Relaxed crystal structures

Sb8Se3S9 (P-1), relaxed in HSE06+D3:
{"group": "P-1", "cell": {"a": 7.647, "b": 11.046, "c": 11.798, "alpha": 90.31, "beta": 108.82, "gamma": 89.98}, "sites": [["Sb", "2i", 0.0469, 0.4672, 0.3475], ["Sb", "2i", 0.1156, 0.333, 0.9747], ["Sb", "2i", 0.138, 0.8226, 0.5277], ["Sb", "2i", 0.2084, 0.9611, 0.1565], ["Sb", "2i", 0.305, 0.0338, 0.8472], ["Sb", "2i", 0.3632, 0.17, 0.4779], ["Sb", "2i", 0.3907, 0.6727, 0.0245], ["Sb", "2i", 0.4485, 0.5325, 0.6516], ["Se", "2i", 0.0158, 0.1978, 0.7783], ["Se", "2i", 0.0951, 0.8685, 0.9427], ["Se", "2i", 0.2679, 0.3027, 0.2812], ["S", "2i", 0.0641, 0.0604, 0.3781], ["S", "2i", 0.1469, 0.3743, 0.5466], ["S", "2i", 0.1876, 0.5595, 0.1214], ["S", "2i", 0.2311, 0.6907, 0.7098], ["S", "2i", 0.3139, 0.4432, 0.8732], ["S", "2i", 0.3491, 0.6221, 0.4507], ["S", "2i", 0.3988, 0.1246, 0.0479], ["S", "2i", 0.436, 0.941, 0.6227], ["S", "2i", 0.4806, 0.8045, 0.2099]]}

WSeS (P63mc), relaxed in HSE06+D3:
{"group": "P6_3mc", "cell": {"a": 3.177, "c": 12.203}, "sites": [["W", "2b", "1/3", "2/3", 0.25], ["S", "2b", "1/3", "2/3", 0.6247], ["Se", "2b", "1/3", "2/3", 0.8894]]}

Ga2SeS (P63mc), relaxed in HSE06+D3:
{"group": "P6_3mc", "cell": {"a": 3.648, "c": 15.462}, "sites": [["Ga", "2b", "1/3", "2/3", 0.1715], ["Ga", "2b", "1/3", "2/3", 0.3289], ["S", "2b", "1/3", "2/3", 0.605], ["Se", "2b", "1/3", "2/3", 0.906]]}

W3Se5S (Cmc21), relaxed in HSE06+D3:
{"group": "Cmc2_1", "cell": {"a": 9.646, "b": 5.57, "c": 12.453}, "sites": [["W", "4a", 0, 0.3369, 0.25], ["W", "8b", 0.3354, 0.3309, 0.2505], ["S", "4a", 0, 0.6666, 0.1281], ["Se", "8b", 0.3331, 0.666, 0.1162], ["Se", "4a", 0, 0.6652, 0.3871], ["Se", "8b", 0.3338, 0.6667, 0.3842]]}

WSeS (P-6m2), relaxed in HSE06+D3:
{"group": "P-6m2", "cell": {"a": 3.176, "c": 12.231}, "sites": [["W", "1c", "1/3", "2/3", 0], ["W", "1f", "2/3", "1/3", 0.5], ["S", "2i", "2/3", "1/3", 0.1261], ["Se", "2h", "1/3", "2/3", 0.3618]]}

W3SeS5 (Cmc21), relaxed in HSE06+D3:
{"group": "Cmc2_1", "cell": {"a": 9.413, "b": 5.435, "c": 12.057}, "sites": [["W", "4a", 0, 0.3298, 0.25], ["W", "8b", 0.3319, 0.3343, 0.2496], ["Se", "4a", 0, 0.6657, 0.1079], ["S", "8b", 0.3335, 0.6663, 0.1206], ["S", "4a", 0, 0.667, 0.3768], ["S", "8b", 0.3329, 0.6656, 0.3792]]}

W3Se4S2 (Cmcm), relaxed in HSE06+D3:
{"group": "Cmcm", "cell": {"a": 9.592, "b": 5.535, "c": 12.374}, "sites": [["W", "4c", 0, 0.3439, 0.25], ["W", "8g", 0.3369, 0.3331, 0.25], ["S", "8f", 0, 0.6698, 0.1245], ["Se", "16h", 0.3337, 0.6703, 0.1148]]}

W3SeS5 (Cm), relaxed in HSE06+D3:
{"group": "Cm", "cell": {"a": 5.442, "b": 9.425, "c": 6.28, "beta": 106.72}, "sites": [["W", "2a", 0.997, 0, 0.5], ["W", "4b", 0.0012, 0.3318, 0.4991], ["Se", "2a", 0.2387, 0, 0.2157], ["S", "4b", 0.2474, 0.3335, 0.2411], ["S", "2a", 0.4185, 0, 0.7539], ["S", "4b", 0.4187, 0.3328, 0.7587]]}

W3SeS5 (C2/m), relaxed in HSE06+D3:
{"group": "C2/m", "cell": {"a": 5.433, "b": 9.416, "c": 12.064, "beta": 89.7}, "sites": [["W", "4i", 0.3333, 0, 0.2535], ["W", "8j", 0.3377, 0.3319, 0.2539], ["Se", "4i", 0.6725, 0, 0.112], ["S", "8j", 0.6707, 0.3329, 0.1248], ["S", "4i", 0.6678, 0, 0.3809], ["S", "8j", 0.6684, 0.3335, 0.3832]]}
